Relaxed surfaces of Sr5Ta6O20 (P-1)

Miller indices refer to the conventional cell with roughly a = 7.9 Å, b = 5.6 Å, c = 19.2 Å, alpha = 90.0°, beta = 95.9°, gamma = 90.0°. A slab's termination, or an adsorbate's site, needn't be the most stable one. Unless it was free, the lattice is the bulk crystal's, which may come from another functional.

A (001) slab (40 O, 10 Sr and 12 Ta atoms), relaxed in r2SCAN+rVV10:
62
Lattice="5.6412 0 0 -0.0002 7.9016 0 0 0 32.4724" pbc="T T F"
O 2.625 2.123 7.798
O 2.625 5.779 7.798
Sr 3.862 0 7.902
O 5.434 1.832 8.065
O 5.434 6.07 8.065
Sr 4.119 3.951 8.585
Ta 1.311 1.967 9.06
Ta 1.311 5.935 9.06
O 1.671 0 9.396
O 1.118 3.951 9.385
O 2.955 2.239 10.624
O 2.955 5.663 10.624
O 0.186 1.892 10.897
O 0.186 6.01 10.897
Sr 1.443 0 12.024
Ta 4.257 2 11.977
Sr 1.452 3.951 11.953
Ta 4.257 5.902 11.977
O 4.048 0 12.052
O 4.468 3.951 12.215
O 2.731 1.984 13.378
O 2.731 5.917 13.378
O 5.623 1.704 13.527
O 5.623 6.198 13.527
O 1.243 3.951 14.686
Sr 4.206 0 14.833
O 1.62 0 14.896
Ta 1.399 2.03 14.854
Ta 1.398 5.871 14.854
O 0 1.753 16.236
O 2.821 2.007 16.236
O 2.82 5.894 16.236
O 0 6.148 16.236
Sr 1.436 0 17.639
O 4.021 0 17.576
Ta 4.243 2.031 17.618
Ta 4.242 5.871 17.618
O 4.398 3.951 17.786
O 0.018 1.704 18.946
O 0.018 6.197 18.946
O 2.91 1.984 19.094
O 2.91 5.917 19.094
O 1.173 3.951 20.257
O 1.593 0 20.42
Sr 4.198 0 20.448
Ta 1.384 2 20.495
Sr 4.189 3.951 20.52
Ta 1.384 5.902 20.495
O 5.455 1.892 21.575
O 5.455 6.01 21.575
O 2.686 2.239 21.848
O 2.686 5.663 21.848
O 3.971 0 23.077
O 4.523 3.951 23.088
Ta 4.33 1.967 23.413
Ta 4.33 5.935 23.413
Sr 1.522 3.951 23.887
O 0.207 1.832 24.407
O 0.207 6.07 24.407
Sr 1.78 0 24.57
O 3.016 2.123 24.675
O 3.016 5.779 24.675

A (100) slab (80 O, 20 Sr and 24 Ta atoms), relaxed in r2SCAN+rVV10:
124
Lattice="5.6412 0 0 -0.0041 19.2231 0 0 0 30.8072" pbc="T T F"
O 4.323 16.971 7.619
Sr 4.347 14.462 7.826
O 1.215 14.621 7.908
O 4.604 11.938 8.186
O 2.592 8.047 8.418
Sr 1.101 10.143 8.439
O 2.843 5.207 8.687
O 0.075 5.149 8.813
O 0.005 7.949 8.787
Ta 1.405 6.765 8.964
O 2.845 2.513 9.102
Ta 4.22 4.033 9.163
O 5.638 2.492 9.27
Ta 4.233 17.529 9.302
O 2.824 19.014 9.303
Ta 1.447 1.155 9.431
O 0.048 18.993 9.493
Ta 1.416 14.721 9.71
O 2.987 13.594 9.838
O 2.816 16.268 9.839
Ta 4.233 11.901 10.009
O 5.598 16.218 9.976
O 2.782 10.681 10.096
O 0.028 13.494 10.196
O 5.497 10.57 10.432
Sr 4.034 8.495 10.506
O 1.681 6.709 10.811
O 4.119 4.149 10.996
Sr 1.428 4.155 11.125
O 1.573 1.303 11.257
Sr 4.25 1.311 11.318
Sr 1.42 17.69 11.486
O 4.087 17.964 11.574
Sr 4.218 14.923 11.743
O 1.582 15.058 11.895
O 3.983 12.36 12.136
Sr 1.493 10.767 12.258
O 5.636 8.403 12.441
O 2.716 8.567 12.637
O 0.109 5.533 12.824
Ta 1.391 7.28 12.825
O 0.013 2.863 12.866
O 2.773 2.949 13.045
O 2.835 5.639 13.057
O 0.042 0.173 13.229
Ta 4.257 4.387 13.159
O 2.828 0.218 13.431
Ta 1.408 1.535 13.487
O 5.635 16.642 13.459
Ta 4.23 17.989 13.486
O 2.888 16.605 13.693
Ta 1.395 15.117 13.764
O 5.516 13.986 13.893
Ta 4.198 12.285 14.037
O 5.586 11.046 14.167
O 2.79 13.916 14.188
O 2.866 11.047 14.353
Sr 4.31 8.883 14.538
O 1.213 7.271 14.73
O 4.418 4.383 15.026
Sr 1.423 4.682 15.082
O 1.27 1.953 15.282
O 4.367 18.083 15.525
Sr 4.214 15.355 15.725
O 1.219 15.653 15.781
O 4.424 12.765 16.078
Sr 1.327 11.153 16.269
O 2.771 8.99 16.454
O 2.847 6.12 16.619
O 0.051 8.99 16.641
Ta 1.439 7.751 16.77
O 0.121 6.05 16.914
Ta 4.242 4.919 17.043
O 2.749 3.432 17.114
Ta 1.407 2.048 17.322
O 0.002 3.395 17.348
Ta 4.229 18.501 17.321
O 2.813 0.595 17.376
O 5.599 0.64 17.578
Ta 1.38 15.65 17.648
O 2.802 14.398 17.751
O 2.864 17.087 17.762
O 5.624 17.173 17.941
Ta 4.246 12.757 17.982
O 5.528 14.504 17.983
O 2.921 11.469 18.17
O 0.001 11.633 18.366
Sr 4.144 9.269 18.55
O 1.654 7.676 18.671
O 4.055 4.978 18.913
Sr 1.419 5.114 19.065
O 1.55 2.072 19.233
Sr 4.217 2.347 19.321
Sr 1.387 18.725 19.489
O 4.064 18.733 19.55
Sr 4.209 15.881 19.682
O 1.518 15.887 19.811
O 3.956 13.327 19.996
Sr 1.603 11.542 20.301
O 0.14 9.466 20.376
O 5.609 6.542 20.612
O 2.855 9.355 20.711
O 0.039 3.818 20.831
Ta 1.404 8.135 20.798
O 2.821 3.768 20.968
O 2.65 6.442 20.969
Ta 4.221 5.315 21.097
O 5.589 1.043 21.314
Ta 4.19 18.881 21.376
O 2.812 1.022 21.504
Ta 1.404 2.508 21.505
O -0.001 17.544 21.537
Ta 1.417 16.003 21.644
O 2.792 17.524 21.705
Ta 4.232 13.271 21.843
O 5.632 12.087 22.02
O 5.562 14.887 21.995
O 2.794 14.83 22.12
Sr 4.536 9.893 22.369
O 3.045 11.99 22.39
O 1.033 8.099 22.621
O 4.422 5.416 22.899
Sr 1.29 5.574 22.981
O 1.314 3.066 23.188

A (010) slab (80 O, 20 Sr and 24 Ta atoms), relaxed in r2SCAN+rVV10 with the first 48 atoms held:
124
Lattice="7.9016 0 0 -1.9783 19.1211 0 0 0 26.711" pbc="T T F"
O 3.95 4.069 11.759
O 1.973 12.256 11.768
O 1.973 17.605 11.779
Ta 1.995 4.265 11.93
Ta 5.905 4.263 11.928
Sr 3.953 8.526 11.853
Ta 0.052 17.741 11.943
Ta 3.893 17.742 11.942
Sr 0 1.419 11.962
Sr 0.002 8.537 12.031
Ta -0.004 11.994 11.957
Ta 3.948 11.99 11.957
Sr 1.973 14.861 11.956
Sr 5.922 14.888 11.976
O -0.001 4.117 12.108
O 5.923 12.281 12.14
O 5.923 17.75 12.12
O 0.075 10.716 13.306
O 3.869 10.725 13.298
O 3.804 13.626 13.341
O 0.017 16.311 13.295
O 3.93 16.316 13.298
O 1.971 -0.002 13.358
O 5.931 0.003 13.353
O 1.994 2.806 13.413
O 5.907 2.811 13.416
O 2.12 5.496 13.37
O 5.778 5.502 13.357
O 2.054 8.397 13.413
O 5.848 8.406 13.405
O 0.145 13.62 13.354
O 0 1.372 14.591
O 0 6.842 14.571
O 5.924 15.006 14.603
Sr 0.001 4.234 14.735
Sr 5.922 10.586 14.68
Sr 5.923 17.703 14.749
Ta 2.03 1.381 14.769
Ta 5.871 1.381 14.768
Sr 3.95 4.262 14.755
Ta 1.976 7.132 14.754
Ta 5.928 7.128 14.754
Ta 0.018 14.859 14.783
Ta 3.929 14.857 14.781
O 3.951 1.517 14.932
O 3.95 6.866 14.943
Sr 1.97 10.597 14.858
O 1.973 15.053 14.952
O 1.988 8.679 7.905
O -0.2 18.985 7.868
O 1.979 2.915 8.012
O 5.915 8.756 8.053
O 5.851 3.048 8.177
O 4.06 12.992 8.242
O -0.063 12.965 8.262
O 0.005 6.786 8.836
Sr 5.914 11.154 8.808
O 5.953 15.054 8.785
Ta 1.995 1.282 8.959
O 3.941 6.818 8.96
O -0.123 1.311 9.072
Sr 0.085 4.08 9.072
Sr 3.816 4.133 9.126
Ta 1.949 7.341 9.111
Ta 5.945 7.291 9.101
Sr 1.959 10.866 9.11
O 1.983 14.855 9.058
O 3.959 1.325 9.204
Ta -0.007 14.554 9.15
Ta 3.976 14.569 9.161
Sr 6.048 17.737 9.235
Ta 5.864 1.568 9.294
O 5.977 5.308 10.3
O 1.928 5.52 10.378
O 4.13 18.969 10.443
O 1.912 8.496 10.52
O -0.12 10.837 10.485
O 4.052 10.814 10.48
O -0.169 16.297 10.476
O 4.14 16.253 10.47
O 1.721 0 10.619
O 1.738 2.797 10.639
O 5.99 8.178 10.656
O 6.06 2.607 10.803
O -0.107 13.709 10.774
O 4.066 13.684 10.759
O 6.03 5.413 15.937
O -0.137 16.516 15.908
O 1.857 5.439 15.952
O 6.18 0.002 16.092
O -0.066 10.944 16.055
O 4.186 16.325 16.072
O 6.093 2.826 16.235
O 1.783 2.87 16.241
O 1.871 8.309 16.231
O 6.043 8.285 16.226
O 4.011 10.627 16.192
O 1.794 0.153 16.268
O 3.995 13.602 16.333
O -0.053 13.814 16.412
Ta 0.06 17.554 17.417
Sr -0.125 1.385 17.476
O 1.964 17.797 17.507
Ta 1.947 4.553 17.55
Ta 5.93 4.569 17.561
Sr 3.964 8.256 17.601
Ta -0.022 11.831 17.61
Ta 3.974 11.781 17.6
Sr 2.107 14.989 17.586
Sr 5.838 15.043 17.639
O 6.047 17.811 17.639
O 3.94 4.267 17.653
O 1.982 12.304 17.751
Ta 3.928 17.84 17.752
O -0.029 4.068 17.926
Sr 0.009 7.968 17.903
O 5.919 12.337 17.875
O 5.986 6.157 18.449
O 1.863 6.13 18.47
O 0.072 16.074 18.534
O 0.008 10.366 18.658
O 3.944 16.207 18.699
O 6.123 0.138 18.843
O 3.935 10.443 18.806
